Relaxed surfaces of RuO2 (P42/mnm)

Miller indices refer to the conventional cell with roughly a = 4.5 Å, c = 3.1 Å. A slab's termination, or an adsorbate's site, needn't be the most stable one. Unless it was free, the lattice is the bulk crystal's, which may come from another functional.

A (110) slab (20 O and 10 Ru atoms), relaxed in PBEsol:
30
Lattice="3.0927 0 0 0 6.3145 0 0 0 29.4979" pbc="T T F"
O 0 0 7.255
Ru 1.546 0 8.334
O 1.546 1.958 8.382
O 1.546 4.356 8.382
Ru 0 3.157 8.534
O 0 0 9.638
O 0 3.157 10.395
Ru 0 0 11.567
O 1.546 1.22 11.577
Ru 1.546 3.157 11.606
O 1.546 5.094 11.577
O 0 3.157 12.824
O 0 0 13.511
Ru 1.546 0 14.749
O 1.546 1.931 14.749
Ru 0 3.157 14.749
O 1.546 4.383 14.749
O 0 0 15.987
O 0 3.157 16.674
Ru 0 0 17.931
O 1.546 1.22 17.921
Ru 1.546 3.157 17.891
O 1.546 5.094 17.921
O 0 3.157 19.103
O 0 0 19.86
Ru 0 3.157 20.964
O 1.546 1.958 21.115
O 1.546 4.356 21.115
Ru 1.546 0 21.164
O 0 0 22.243

A (101) slab (20 O and 10 Ru atoms), relaxed in PBEsol:
30
Lattice="4.465 0 0 0 5.4315 0 0 0 26.1459" pbc="T T F"
O 3.513 0.231 7.298
O 3.184 2.947 7.298
Ru 4.349 1.709 8.022
Ru 2.348 4.425 8.022
O 1.334 0.626 8.764
O 0.898 3.342 8.764
O 3.593 1.935 9.775
O 3.104 4.651 9.775
Ru 2.218 0.802 10.52
Ru 0.015 3.518 10.52
O 1.371 2.401 11.313
O 0.861 5.117 11.313
O 3.091 0.967 12.296
O 3.606 3.682 12.296
Ru 2.233 2.567 13.073
Ru 0 5.283 13.073
O 0.859 1.452 13.85
O 1.374 4.168 13.85
O 3.604 0.017 14.833
O 3.094 2.733 14.833
Ru 4.45 1.616 15.626
Ru 2.247 4.332 15.626
O 1.361 0.484 16.37
O 0.872 3.199 16.37
O 3.567 1.792 17.382
O 3.131 4.508 17.382
Ru 2.117 0.709 18.124
Ru 0.116 3.425 18.124
O 1.281 2.187 18.848
O 0.952 4.903 18.848

A (100) slab (12 O and 6 Ru atoms), relaxed in PBEsol:
18
Lattice="3.0927 0 0 0 4.465 0 0 0 27.3142" pbc="T T F"
O 1.546 3.839 7.112
Ru 0 4.375 8.067
O 1.546 0.886 8.895
O 0 3.076 9.433
Ru 1.546 2.215 10.299
O 0 1.333 11.163
O 1.546 3.564 11.679
Ru 0 4.43 12.544
O 1.546 0.841 13.4
O 0 3.074 13.914
Ru 1.546 2.197 14.771
O 0 1.332 15.635
O 1.546 3.566 16.151
Ru 0 4.447 17.015
O 1.546 0.844 17.881
O 0 3.119 18.419
Ru 1.546 2.142 19.247
O 0 1.607 20.203

A (210) slab (24 O and 12 Ru atoms), relaxed in PBEsol with the first 16 atoms held:
36
Lattice="3.0927 0 0 0 9.9841 0 0 0 26.9513" pbc="T T F"
O 1.546 2.832 11.204
O 0 7.376 11.428
Ru 0 3.994 11.591
O 0 0.611 11.754
O 1.546 5.155 11.978
Ru 1.546 6.989 12.589
O 1.546 8.823 13.2
O 0 3.382 13.425
Ru 0 0 13.588
O 0 6.602 13.751
O 1.546 1.162 13.975
Ru 1.546 2.995 14.586
O 1.546 4.829 15.197
O 0 9.373 15.421
Ru 0 5.99 15.585
O 0 2.608 15.748
O 1.546 1.013 7.014
O 0 5.369 7.494
Ru 0 1.931 7.628
O 1.546 3.164 7.919
Ru 1.546 5.008 8.513
O 1.546 6.861 9.155
O 0 1.367 9.423
Ru 0 7.954 9.664
O 0 4.608 9.756
O 1.546 9.144 9.934
Ru 1.546 1 10.584
O 1.546 7.134 15.974
Ru 1.546 8.947 16.639
O 1.546 0.835 17.243
O 0 5.391 17.414
Ru 0 2.007 17.521
O 0 8.648 17.691
O 1.546 3.103 18.08
Ru 1.546 4.927 18.613
O 0 4.915 19.701
